Relaxed crystal structures

Li6Bi2O7 (P21/c), relaxed in r2SCAN:
{"group": "P2_1/c", "cell": {"a": 5.538, "b": 6.214, "c": 10.719, "beta": 109.55}, "sites": [["Li", "4e", 0.2754, 0.2422, 0.1343], ["Li", "4e", 0.3148, 0.7141, 0.646], ["Li", "4e", 0.351, 0.5086, 0.8811], ["Bi", "4e", 0.2262, 0.5146, 0.3653], ["O", "2a", 0, 0, 0], ["O", "4e", 0.0358, 0.6821, 0.7865], ["O", "4e", 0.4718, 0.5209, 0.2471], ["O", "4e", 0.4753, 0.2475, 0.9909]]}

Ca3Pb2O7 (Cmc21), relaxed in r2SCAN:
{"group": "Cmc2_1", "cell": {"a": 19.816, "b": 5.733, "c": 5.978}, "sites": [["Ca", "4a", 0, 0.231, 0], ["Ca", "8b", 0.1935, 0.2422, 0.1295], ["Pb", "8b", 0.1025, 0.2514, 0.5617], ["O", "4a", 0, 0.3789, 0.6224], ["O", "8b", 0.0759, 0.063, 0.2514], ["O", "8b", 0.1307, 0.4439, 0.8608], ["O", "8b", 0.2039, 0.1359, 0.5087]]}

LiBa4Bi3O11 (Amm2), relaxed in r2SCAN:
{"group": "Amm2", "cell": {"a": 8.62, "b": 8.704, "c": 8.687}, "sites": [["Li", "2a", 0, 0, 0.0165], ["Ba", "8f", 0.2577, 0.2383, 0.2031], ["Bi", "2a", 0, 0, 0.4649], ["Bi", "2b", 0.5, 0, 0.4667], ["Bi", "2b", 0.5, 0, 0.9584], ["O", "2a", 0, 0, 0.2335], ["O", "2b", 0.5, 0, 0.2048], ["O", "2b", 0.5, 0, 0.7186], ["O", "4c", 0.2415, 0, 0.4864], ["O", "4c", 0.2539, 0, 0.9624], ["O", "4d", 0, 0.2247, 0.5382], ["O", "4e", 0.5, 0.243, 0.9688]]}

Na2BiO3 (C2/c), relaxed in r2SCAN:
{"group": "C2/c", "cell": {"a": 5.954, "b": 9.926, "c": 5.798, "beta": 111.15}, "sites": [["Na", "4e", 0, 0.2438, 0.25], ["Na", "4e", 0, 0.9183, 0.25], ["Bi", "4e", 0, 0.5917, 0.25], ["O", "4c", 0.25, 0.25, 0], ["O", "8f", 0.2136, 0.4319, 0.4999]]}

Sm2BiO2 (I4/mmm), relaxed in r2SCAN:
{"group": "I4/mmm", "cell": {"a": 3.95, "c": 13.775}, "sites": [["Sm", "4e", 0, 0, 0.3337], ["Bi", "2a", 0, 0, 0], ["O", "4d", 0, 0.5, 0.25]]}
